Relaxed structures from a DFT study of CF3C(O)O adsorbed on Ir(211)

They can include metastable forms and reference structures, such as a clean host or a free molecule. Learned potentials proposed many of the starting structures, and made any amorphous part.

A slab (C2F3Ir72O2), relaxed in rev-vdW-DF2 with the first 36 atoms held:
79
Lattice="10.5678 0 0 -2.1136 10.3543 0 0 0 27.5" pbc="T T F"
Ir 9.511 0.863 6
Ir 7.397 2.589 6
Ir 5.284 4.314 6
Ir 3.17 6.04 6
Ir 1.057 7.766 6
Ir -1.057 9.492 6
Ir 3.523 0 6.788
Ir 1.409 1.726 6.788
Ir -0.705 3.451 6.788
Ir 7.75 5.177 6.788
Ir 5.636 6.903 6.788
Ir 3.523 8.629 6.788
Ir 5.988 0.863 7.575
Ir 3.875 2.589 7.575
Ir 1.761 4.314 7.575
Ir -0.352 6.04 7.575
Ir 8.102 7.766 7.575
Ir 5.988 9.492 7.575
Ir 0 0 8.363
Ir 8.454 1.726 8.363
Ir 6.341 3.451 8.363
Ir 4.227 5.177 8.363
Ir 2.114 6.903 8.363
Ir 0 8.629 8.363
Ir 2.466 0.863 9.151
Ir 0.352 2.589 9.151
Ir 8.806 4.314 9.151
Ir 6.693 6.04 9.151
Ir 4.579 7.766 9.151
Ir 2.466 9.492 9.151
Ir 7.045 0 9.938
Ir 4.932 1.726 9.938
Ir 2.818 3.451 9.938
Ir 0.705 5.177 9.938
Ir -1.409 6.903 9.938
Ir 7.045 8.629 9.938
Ir 9.497 0.846 10.718
Ir 7.383 2.571 10.717
Ir 5.268 4.291 10.719
Ir 3.152 6.018 10.718
Ir 1.037 7.746 10.719
Ir -1.071 9.473 10.717
Ir 1.389 1.703 11.455
Ir 9.845 3.427 11.455
Ir 7.733 5.153 11.453
Ir 5.615 6.876 11.455
Ir 3.5 8.603 11.455
Ir 1.389 10.333 11.453
Ir 5.989 0.877 12.255
Ir 3.862 2.612 12.285
Ir 1.762 4.315 12.292
Ir -0.327 6.032 12.285
Ir 8.116 7.769 12.255
Ir 5.996 9.5 12.251
Ir 6.345 3.456 13.148
Ir 4.231 5.185 13.133
Ir 2.12 6.909 13.133
Ir 0.004 8.634 13.148
Ir 0.002 0.003 13.151
Ir 8.457 1.728 13.151
Ir 2.461 0.844 13.771
Ir 0.333 2.566 13.772
Ir 8.788 4.306 13.771
Ir 6.676 6.03 13.772
Ir 4.575 7.76 13.772
Ir 2.459 9.473 13.772
Ir 4.894 1.634 14.497
Ir 2.793 3.378 14.541
Ir 0.638 5.138 14.541
Ir 9.076 6.847 14.497
Ir 6.988 8.557 14.498
Ir 4.873 10.284 14.498
O 2.788 3.773 16.572
O 1.023 5.211 16.573
C 1.955 4.553 17.119
C 2.076 4.678 18.657
F 3.366 4.716 19.032
F 1.463 5.78 19.11
F 1.497 3.598 19.232

A slab (C2F3Ir72O2), relaxed in rev-vdW-DF2 with the first 36 atoms held:
79
Lattice="10.5678 0 0 -2.1136 10.3543 0 0 0 27.5" pbc="T T F"
Ir 9.511 0.863 6
Ir 7.397 2.589 6
Ir 5.284 4.314 6
Ir 3.17 6.04 6
Ir 1.057 7.766 6
Ir -1.057 9.492 6
Ir 3.523 0 6.788
Ir 1.409 1.726 6.788
Ir -0.705 3.451 6.788
Ir 7.75 5.177 6.788
Ir 5.636 6.903 6.788
Ir 3.523 8.629 6.788
Ir 5.988 0.863 7.575
Ir 3.875 2.589 7.575
Ir 1.761 4.314 7.575
Ir -0.352 6.04 7.575
Ir 8.102 7.766 7.575
Ir 5.988 9.492 7.575
Ir 0 0 8.363
Ir 8.454 1.726 8.363
Ir 6.341 3.451 8.363
Ir 4.227 5.177 8.363
Ir 2.114 6.903 8.363
Ir 0 8.629 8.363
Ir 2.466 0.863 9.151
Ir 0.352 2.589 9.151
Ir 8.806 4.314 9.151
Ir 6.693 6.04 9.151
Ir 4.579 7.766 9.151
Ir 2.466 9.492 9.151
Ir 7.045 0 9.938
Ir 4.932 1.726 9.938
Ir 2.818 3.451 9.938
Ir 0.705 5.177 9.938
Ir -1.409 6.903 9.938
Ir 7.045 8.629 9.938
Ir 9.497 0.845 10.717
Ir 7.382 2.571 10.717
Ir 5.268 4.291 10.719
Ir 3.152 6.018 10.718
Ir 1.037 7.746 10.719
Ir -1.071 9.473 10.717
Ir 1.388 1.703 11.455
Ir 9.845 3.427 11.455
Ir 7.733 5.153 11.453
Ir 5.615 6.876 11.455
Ir 3.501 8.602 11.455
Ir 1.389 10.333 11.453
Ir 5.989 0.877 12.255
Ir 3.862 2.612 12.285
Ir 1.762 4.315 12.292
Ir -0.327 6.032 12.285
Ir 8.116 7.769 12.255
Ir 5.996 9.5 12.251
Ir 6.345 3.456 13.148
Ir 4.231 5.185 13.134
Ir 2.12 6.909 13.134
Ir 0.004 8.634 13.148
Ir 0.002 0.003 13.151
Ir 8.457 1.728 13.151
Ir 2.461 0.843 13.771
Ir 0.333 2.565 13.771
Ir 8.788 4.306 13.771
Ir 6.676 6.03 13.772
Ir 4.575 7.76 13.772
Ir 2.459 9.473 13.772
Ir 4.894 1.633 14.497
Ir 2.793 3.378 14.541
Ir 0.637 5.138 14.541
Ir 9.076 6.847 14.497
Ir 6.988 8.557 14.498
Ir 4.873 10.284 14.498
O 2.771 3.751 16.576
O 1.008 5.191 16.576
C 1.931 4.522 17.124
C 2.014 4.62 18.667
F 3.279 4.472 19.094
F 1.546 5.798 19.106
F 1.263 3.631 19.207

A slab (C2F3Ir72O2), relaxed in rev-vdW-DF2 with the first 36 atoms held:
79
Lattice="10.5678 0 0 -2.1136 10.3543 0 0 0 27.5" pbc="T T F"
Ir 9.511 0.863 6
Ir 7.397 2.589 6
Ir 5.284 4.314 6
Ir 3.17 6.04 6
Ir 1.057 7.766 6
Ir -1.057 9.492 6
Ir 3.523 0 6.788
Ir 1.409 1.726 6.788
Ir -0.705 3.451 6.788
Ir 7.75 5.177 6.788
Ir 5.636 6.903 6.788
Ir 3.523 8.629 6.788
Ir 5.988 0.863 7.575
Ir 3.875 2.589 7.575
Ir 1.761 4.314 7.575
Ir -0.352 6.04 7.575
Ir 8.102 7.766 7.575
Ir 5.988 9.492 7.575
Ir 0 0 8.363
Ir 8.454 1.726 8.363
Ir 6.341 3.451 8.363
Ir 4.227 5.177 8.363
Ir 2.114 6.903 8.363
Ir 0 8.629 8.363
Ir 2.466 0.863 9.151
Ir 0.352 2.589 9.151
Ir 8.806 4.314 9.151
Ir 6.693 6.04 9.151
Ir 4.579 7.766 9.151
Ir 2.466 9.492 9.151
Ir 7.045 0 9.938
Ir 4.932 1.726 9.938
Ir 2.818 3.451 9.938
Ir 0.705 5.177 9.938
Ir -1.409 6.903 9.938
Ir 7.045 8.629 9.938
Ir 9.496 0.845 10.717
Ir 7.382 2.565 10.719
Ir 5.266 4.292 10.718
Ir 3.151 6.02 10.719
Ir 1.042 7.747 10.717
Ir -1.071 9.474 10.717
Ir 1.391 1.701 11.455
Ir 9.847 3.428 11.453
Ir 7.729 5.15 11.455
Ir 5.614 6.877 11.455
Ir 3.503 8.607 11.453
Ir 1.389 10.331 11.455
Ir 5.975 0.886 12.285
Ir 3.875 2.589 12.292
Ir 1.787 4.306 12.285
Ir -0.338 6.043 12.255
Ir 8.109 7.775 12.251
Ir 5.989 9.506 12.255
Ir 8.459 1.73 13.148
Ir 6.345 3.459 13.133
Ir 4.234 5.183 13.133
Ir 2.117 6.908 13.148
Ir 0.003 0.002 13.151
Ir 0.002 8.632 13.151
Ir 2.447 0.84 13.771
Ir 0.334 2.58 13.771
Ir 8.79 4.304 13.772
Ir 6.688 6.034 13.772
Ir 4.573 7.747 13.772
Ir 2.461 9.471 13.771
Ir 4.907 1.652 14.541
Ir 2.75 3.412 14.541
Ir 0.622 5.121 14.497
Ir 9.101 6.832 14.498
Ir 6.987 8.558 14.498
Ir 4.893 10.262 14.497
O 4.895 2.037 16.575
O 3.133 3.478 16.573
C 4.064 2.819 17.12
C 4.195 3.027 18.649
F 4.521 4.314 18.901
F 5.139 2.237 19.177
F 3.021 2.76 19.254

A slab (C2F3Ir72O2), relaxed in rev-vdW-DF2 with the first 36 atoms held:
79
Lattice="10.5678 0 0 -2.1136 10.3543 0 0 0 27.5" pbc="T T F"
Ir 9.511 0.863 6
Ir 7.397 2.589 6
Ir 5.284 4.314 6
Ir 3.17 6.04 6
Ir 1.057 7.766 6
Ir -1.057 9.492 6
Ir 3.523 0 6.788
Ir 1.409 1.726 6.788
Ir -0.705 3.451 6.788
Ir 7.75 5.177 6.788
Ir 5.636 6.903 6.788
Ir 3.523 8.629 6.788
Ir 5.988 0.863 7.575
Ir 3.875 2.589 7.575
Ir 1.761 4.314 7.575
Ir -0.352 6.04 7.575
Ir 8.102 7.766 7.575
Ir 5.988 9.492 7.575
Ir 0 0 8.363
Ir 8.454 1.726 8.363
Ir 6.341 3.451 8.363
Ir 4.227 5.177 8.363
Ir 2.114 6.903 8.363
Ir 0 8.629 8.363
Ir 2.466 0.863 9.151
Ir 0.352 2.589 9.151
Ir 8.806 4.314 9.151
Ir 6.693 6.04 9.151
Ir 4.579 7.766 9.151
Ir 2.466 9.492 9.151
Ir 7.045 0 9.938
Ir 4.932 1.726 9.938
Ir 2.818 3.451 9.938
Ir 0.705 5.177 9.938
Ir -1.409 6.903 9.938
Ir 7.045 8.629 9.938
Ir 9.497 0.845 10.717
Ir 7.382 2.57 10.717
Ir 5.268 4.291 10.719
Ir 3.152 6.018 10.718
Ir 1.037 7.746 10.719
Ir -1.071 9.473 10.717
Ir 1.388 1.703 11.454
Ir 9.845 3.427 11.454
Ir 7.733 5.153 11.453
Ir 5.615 6.876 11.455
Ir 3.501 8.602 11.455
Ir 1.389 10.333 11.453
Ir 5.989 0.877 12.255
Ir 3.861 2.612 12.285
Ir 1.762 4.315 12.292
Ir -0.327 6.032 12.285
Ir 8.116 7.769 12.255
Ir 5.996 9.5 12.251
Ir 6.345 3.456 13.148
Ir 4.231 5.185 13.133
Ir 2.12 6.909 13.133
Ir 0.004 8.634 13.148
Ir 0.002 0.003 13.151
Ir 8.457 1.728 13.151
Ir 2.461 0.843 13.771
Ir 0.333 2.565 13.771
Ir 8.788 4.306 13.771
Ir 6.676 6.03 13.772
Ir 4.575 7.76 13.772
Ir 2.459 9.473 13.772
Ir 4.894 1.633 14.497
Ir 2.793 3.377 14.541
Ir 0.637 5.138 14.541
Ir 9.076 6.847 14.497
Ir 6.988 8.557 14.498
Ir 4.873 10.284 14.498
O 2.785 3.767 16.573
O 1.022 5.207 16.573
C 1.956 4.551 17.119
C 2.145 4.782 18.638
F 2.989 5.826 18.818
F 2.675 3.702 19.232
F 0.978 5.073 19.234

A slab (C2F3Ir72O2), relaxed in rev-vdW-DF2 with the first 36 atoms held:
79
Lattice="10.5678 0 0 -2.1136 10.3543 0 0 0 27.5" pbc="T T F"
Ir 9.511 0.863 6
Ir 7.397 2.589 6
Ir 5.284 4.314 6
Ir 3.17 6.04 6
Ir 1.057 7.766 6
Ir -1.057 9.492 6
Ir 3.523 0 6.788
Ir 1.409 1.726 6.788
Ir -0.705 3.451 6.788
Ir 7.75 5.177 6.788
Ir 5.636 6.903 6.788
Ir 3.523 8.629 6.788
Ir 5.988 0.863 7.575
Ir 3.875 2.589 7.575
Ir 1.761 4.314 7.575
Ir -0.352 6.04 7.575
Ir 8.102 7.766 7.575
Ir 5.988 9.492 7.575
Ir 0 0 8.363
Ir 8.454 1.726 8.363
Ir 6.341 3.451 8.363
Ir 4.227 5.177 8.363
Ir 2.114 6.903 8.363
Ir 0 8.629 8.363
Ir 2.466 0.863 9.151
Ir 0.352 2.589 9.151
Ir 8.806 4.314 9.151
Ir 6.693 6.04 9.151
Ir 4.579 7.766 9.151
Ir 2.466 9.492 9.151
Ir 7.045 0 9.938
Ir 4.932 1.726 9.938
Ir 2.818 3.451 9.938
Ir 0.705 5.177 9.938
Ir -1.409 6.903 9.938
Ir 7.045 8.629 9.938
Ir 9.497 0.845 10.718
Ir 7.383 2.571 10.717
Ir 5.268 4.291 10.719
Ir 3.152 6.018 10.718
Ir 1.037 7.746 10.719
Ir -1.071 9.473 10.717
Ir 1.389 1.703 11.455
Ir 9.845 3.427 11.455
Ir 7.733 5.153 11.453
Ir 5.615 6.876 11.455
Ir 3.501 8.603 11.455
Ir 1.389 10.333 11.453
Ir 5.989 0.877 12.255
Ir 3.862 2.612 12.285
Ir 1.762 4.315 12.292
Ir -0.327 6.032 12.285
Ir 8.116 7.769 12.255
Ir 5.996 9.5 12.251
Ir 6.345 3.456 13.148
Ir 4.232 5.185 13.133
Ir 2.12 6.909 13.133
Ir 0.004 8.634 13.148
Ir 0.002 0.003 13.151
Ir 8.457 1.728 13.151
Ir 2.461 0.844 13.771
Ir 0.334 2.566 13.771
Ir 8.788 4.306 13.771
Ir 6.676 6.03 13.772
Ir 4.575 7.76 13.773
Ir 2.459 9.473 13.772
Ir 4.894 1.634 14.497
Ir 2.793 3.378 14.541
Ir 0.637 5.138 14.541
Ir 9.076 6.847 14.497
Ir 6.988 8.557 14.498
Ir 4.873 10.284 14.498
O 2.793 3.779 16.571
O 1.03 5.219 16.571
C 1.968 4.569 17.115
C 2.174 4.808 18.631
F 3.117 5.765 18.797
F 2.594 3.688 19.243
F 1.041 5.221 19.219
